Relaxed structures: P63/mmc Mg(0001) on P63/mmc Tc(0001)

3 cells of Mg(0001) on 4 of Tc(0001), with [01-10] along [11-20]; the film is strained by +0.5% and +0.5% in the plane and −0.1% along its normal. The learned potential PET-MAD placed the film on the substrate, for up to three pairs of terminations. DFT then relaxed up to 6 Å on each side of the interface, with the rest of the substrate held and the rest of the film rigid, and the same atoms of each slab alone.

The interface (Mg15Tc24), relaxed in r2SCAN+rVV10:
39
Lattice="5.4666 0 0 -2.7333 4.7343 0 0 0 38.4" pbc="T T F"
Tc 0.005 1.581 7.418
Tc 2.739 1.581 7.418
Tc -1.362 3.948 7.418
Tc 1.372 3.948 7.418
Tc 1.372 0.795 9.516
Tc 4.106 0.795 9.516
Tc 0.006 3.162 9.516
Tc 2.739 3.162 9.516
Tc 0.001 1.576 11.724
Tc 2.734 1.576 11.724
Tc -1.366 3.943 11.724
Tc 1.368 3.943 11.724
Tc 1.377 0.784 13.835
Tc 4.111 0.784 13.83
Tc 0.013 3.145 13.837
Tc 2.747 3.15 13.836
Tc 0.004 1.56 16.127
Tc 2.74 1.6 16.131
Tc -1.372 3.946 16.122
Tc 1.339 3.957 16.127
Tc 1.477 0.775 18.182
Tc 4.105 0.794 18.243
Tc -0.044 3.066 18.171
Tc 2.675 3.248 18.171
Mg 0.355 0.805 20.635
Mg 3.218 2.317 20.635
Mg 0.468 4.051 20.63
Mg 1.352 2.408 23.215
Mg -1.378 3.985 23.222
Mg 4.087 0.828 23.261
Mg 0.44 0.826 25.798
Mg 3.173 2.404 25.798
Mg 0.44 3.982 25.798
Mg 4.085 0.823 28.389
Mg 1.351 2.401 28.389
Mg -1.382 3.979 28.389
Mg 0.441 0.826 31
Mg 3.174 2.404 31
Mg 0.441 3.982 31

The strained slab of P63/mmc Mg(0001) alone (Mg15), relaxed in r2SCAN+rVV10:
15
Lattice="5.4666 0 0 -2.7333 4.7343 0 0 0 24" pbc="T T F"
Mg 0.427 0.818 6.801
Mg 3.159 2.395 6.801
Mg 0.426 3.973 6.801
Mg 4.066 0.814 9.411
Mg 1.332 2.393 9.41
Mg -1.401 3.971 9.409
Mg 0.425 0.817 11.996
Mg 3.158 2.395 11.996
Mg 0.425 3.973 11.996
Mg 4.07 0.814 14.588
Mg 1.336 2.392 14.588
Mg -1.397 3.97 14.588
Mg 0.426 0.817 17.199
Mg 3.159 2.395 17.199
Mg 0.426 3.973 17.199
